Relaxed point defects in AgBa2ScO4 (P4/mmm)

Each is one defect in a periodic cell, named by the atoms that it adds and removes. Nearby atoms may have rearranged, and its site needn't be the most stable one. Unless it was free, the lattice is the bulk crystal's, which may come from another functional.

One O vacancy (Ag8Ba16O31Sc8), loosely relaxed in r2SCAN:
63
Lattice="-8.243 -8.243 0 8.243 -8.243 0 0 -8.243 8.4103" pbc="T T T"
Ag -4.121 -12.363 0.013
Ag 4.12 -12.368 0.014
Ag 0.002 -8.246 0.012
Ag 0.013 -16.489 0.194
O -4.115 -12.363 2.023
O 4.127 -12.368 2.023
O 0.01 -12.343 1.998
O -4.085 -8.246 2.002
O -0.003 -8.246 2
O 4.111 -8.246 1.998
O 0.011 -4.146 1.997
Ba -2.101 -14.385 2.325
Ba 2.096 -14.39 2.31
Ba -6.147 -10.344 2.319
Ba -2.05 -10.291 2.337
Ba 2.04 -10.296 2.33
Ba 6.144 -10.349 2.319
Ba -2.051 -6.198 2.344
Ba 2.043 -6.194 2.336
O 0.002 -18.514 4.105
O -2.026 -16.489 4.109
O 2.029 -16.487 4.105
O 0.006 -14.461 4.1
O -4.119 -14.426 4.213
O 4.114 -14.426 4.22
O -6.181 -12.362 4.216
Sc -4.121 -12.365 4.231
O -2.061 -12.37 4.217
Sc 0 -12.377 4.187
O 2.063 -12.369 4.214
Sc 4.123 -12.367 4.23
O 6.182 -12.36 4.217
O -4.125 -10.306 4.221
O 0.001 -10.321 4.188
O 4.125 -10.305 4.212
Sc -4.132 -8.245 4.191
O -2.076 -8.245 4.193
Sc -0.002 -8.244 4.242
O 2.076 -8.246 4.184
Sc 4.13 -8.244 4.18
O 0.002 -6.169 4.187
Sc 0 -4.113 4.187
Sc 0.003 -16.487 4.407
Ba -2.101 -18.589 6.08
Ba 2.106 -18.592 6.081
Ba -6.218 -14.468 6.095
Ba 6.229 -14.465 6.088
Ba -2.098 -14.387 6.072
Ba 2.102 -14.382 6.085
Ba -2.016 -10.263 6.092
Ba 2.025 -10.263 6.097
O 0.002 -8.245 6.306
O -0.008 -20.561 6.381
O -4.082 -16.488 6.383
O 0.008 -16.485 6.416
O 4.066 -16.487 6.385
O -4.128 -12.372 6.417
O -0.009 -12.412 6.381
O 4.114 -12.36 6.417
Ag 0.001 -20.589 8.398
Ag -4.105 -16.489 8.401
Ag 4.1 -16.489 8.399
Ag 0.001 -12.385 8.397

One O vacancy (Ag8Ba16O31Sc8, charge +1, atomic moments summing to 0.5 μB), relaxed in r2SCAN:
63
Lattice="-8.243 -8.243 0 8.243 -8.243 0 0 -8.243 8.4103" pbc="T T T"
Ag -4.119 -12.363 0.01
Ag 4.122 -12.369 0.01
Ag 0.002 -8.244 0.038
Ag 0.038 -16.487 0.074
O -4.114 -12.363 2.02
O 4.13 -12.369 2.02
O 0.009 -12.35 1.994
O -4.095 -8.246 1.996
O 0.009 -8.245 2.034
O 4.113 -8.246 1.994
O 0.009 -4.141 1.993
Ba -2.124 -14.363 2.328
Ba 2.122 -14.365 2.332
Ba -6.122 -10.367 2.331
Ba 6.12 -10.37 2.327
Ba -2.06 -10.301 2.338
Ba 2.051 -10.306 2.338
Ba -2.061 -6.189 2.343
Ba 2.052 -6.185 2.342
O 0 -18.506 4.082
O -2.019 -16.488 4.086
O 2.021 -16.488 4.088
O 0.001 -14.469 4.08
Sc 4.107 -16.487 4.194
O -4.113 -14.425 4.206
O 4.114 -14.425 4.214
O -6.18 -12.357 4.21
Sc -4.121 -12.365 4.236
O -2.062 -12.376 4.209
Sc 0.001 -12.381 4.191
O 2.063 -12.373 4.21
Sc 4.122 -12.367 4.236
O 6.181 -12.355 4.211
O -4.128 -10.307 4.213
O 0 -10.315 4.214
O 4.131 -10.306 4.206
O -2.069 -8.245 4.215
Sc 0 -8.245 4.194
O 2.069 -8.246 4.216
Sc 4.135 -8.244 4.184
O 0 -6.175 4.215
Sc 0.001 -4.108 4.19
Sc 0.004 -16.487 4.44
Ba -2.096 -18.583 6.092
Ba 2.102 -18.589 6.087
Ba -6.189 -14.435 6.067
Ba -2.095 -14.391 6.086
Ba 2.099 -14.386 6.085
Ba 6.2 -14.44 6.074
Ba -2.043 -10.292 6.076
Ba 2.054 -10.296 6.069
O -0.008 -20.551 6.381
O -4.072 -16.487 6.381
O -0.001 -16.486 6.444
O 4.061 -16.487 6.384
O -4.132 -12.373 6.411
O -0.008 -12.421 6.381
O 4.111 -12.359 6.411
O -0.027 -8.246 6.408
Ag -0.001 -20.594 8.395
Ag -4.11 -16.489 8.397
Ag 4.106 -16.488 8.397
Ag 0 -12.38 8.396

One O vacancy (Ag8Ba16O31Sc8, charge +2), relaxed in HSE06:
63
Lattice="-8.243 -8.243 0 8.243 -8.243 0 0 -8.243 8.4103" pbc="T T T"
Ag 0 -16.413 0.052
Ag -0.001 -12.436 0.052
O -4.12 -12.337 2.009
O 4.143 -12.341 2.01
O -4.1 -8.263 2.01
O 0.013 -8.276 1.971
O 4.122 -8.268 2.009
O 0.012 -4.085 1.972
O 0.013 -16.283 2.085
O 0.012 -12.562 2.085
Ba -2.195 -14.424 2.249
Ba 2.2 -14.425 2.247
Ba -6.152 -10.339 2.325
Ba -2.095 -10.263 2.326
Ba 2.091 -10.266 2.325
Ba 6.146 -10.342 2.325
Ba -2.037 -6.181 2.337
Ba 2.031 -6.181 2.333
O 0.001 -18.526 4.204
Sc 0.001 -16.599 4.204
Sc -4.123 -16.47 4.201
Sc 4.125 -16.47 4.207
O -2.016 -16.286 4.203
O 2.018 -16.285 4.204
O -4.219 -14.425 4.2
O 4.221 -14.425 4.209
O -2.015 -12.566 4.205
O 2.017 -12.567 4.204
Sc -4.122 -12.379 4.201
Sc 4.124 -12.379 4.205
O -6.189 -12.329 4.203
O 6.192 -12.328 4.205
Sc 0.001 -12.249 4.204
O -4.12 -10.303 4.204
O 0.002 -10.322 4.205
O 4.121 -10.303 4.204
O -2.051 -8.277 4.205
O 2.053 -8.277 4.203
Sc 0.001 -8.234 4.204
O 0.001 -6.181 4.204
Sc 0.001 -4.128 4.204
Ba -2.09 -18.584 6.083
Ba 2.1 -18.586 6.082
Ba -6.203 -14.425 6.071
Ba 6.214 -14.424 6.073
Ba -2.089 -10.266 6.084
Ba 2.099 -10.264 6.084
Ba -2.197 -14.424 6.158
Ba 2.199 -14.423 6.163
O -0.01 -16.28 6.321
O -0.009 -12.561 6.323
O -0.009 -20.575 6.435
O -4.141 -16.508 6.399
O 4.123 -16.513 6.399
O -4.142 -12.342 6.399
O 4.122 -12.337 6.399
O -0.01 -8.277 6.436
Ag -4.121 -20.576 8.409
Ag 4.122 -20.577 8.409
Ag -4.121 -16.513 8.409
Ag 4.122 -16.515 8.409
Ag 0.004 -16.41 8.355
Ag 0.003 -12.434 8.356

One O vacancy (Ag8Ba16O31Sc8, charge +1, atomic moments summing to 0.2 μB), relaxed in HSE06:
63
Lattice="-8.243 -8.243 0 8.243 -8.243 0 0 -8.243 8.4103" pbc="T T T"
Ag -4.122 -8.277 -0.001
Ag 4.122 -8.273 -0.001
Ag 0.002 -16.414 0.052
Ag 0.001 -12.435 0.051
O -4.118 -12.335 2.017
O 4.137 -12.341 2.017
O -4.106 -8.263 2.017
O 0.007 -8.259 1.982
O 4.125 -8.269 2.018
O 0.007 -4.1 1.982
O 0.01 -16.272 2.092
O 0.009 -12.575 2.092
Ba -2.199 -14.425 2.235
Ba 2.2 -14.425 2.238
Ba -6.151 -10.339 2.317
Ba -2.101 -10.263 2.318
Ba 2.092 -10.266 2.318
Ba 6.143 -10.342 2.319
Ba -2.045 -6.181 2.334
Ba 2.038 -6.182 2.331
O -0.001 -18.525 4.205
Sc 0.001 -16.598 4.204
Sc -4.123 -16.471 4.2
Sc 4.125 -16.471 4.208
O -2.015 -16.286 4.203
O 2.017 -16.281 4.204
O -4.212 -14.424 4.2
O 4.213 -14.425 4.208
O -2.014 -12.564 4.203
O 2.016 -12.57 4.205
Sc -4.123 -12.378 4.2
Sc 4.125 -12.378 4.207
O -6.189 -12.331 4.202
Sc 0.001 -12.25 4.204
O 6.191 -12.328 4.205
O -4.118 -10.303 4.203
O -0.001 -10.324 4.204
O 4.124 -10.303 4.204
O -2.052 -8.277 4.205
O 2.054 -8.275 4.203
Sc 0.001 -8.232 4.204
O 0.002 -6.181 4.203
Sc 0.001 -4.13 4.205
Ba -2.091 -18.583 6.091
Ba 2.103 -18.585 6.088
Ba -6.197 -14.424 6.073
Ba 6.207 -14.425 6.079
Ba -2.09 -10.265 6.09
Ba 2.102 -10.264 6.089
Ba -2.196 -14.424 6.166
Ba 2.205 -14.424 6.173
O -0.007 -16.27 6.315
O -0.006 -12.574 6.317
O -0.007 -20.59 6.426
O -4.134 -16.507 6.391
O 4.122 -16.513 6.391
O -4.134 -12.343 6.391
O 4.121 -12.337 6.391
O -0.007 -8.262 6.426
Ag -4.121 -20.574 8.409
Ag 4.122 -20.573 8.409
Ag 0.002 -16.413 8.356
Ag 0.002 -12.432 8.357
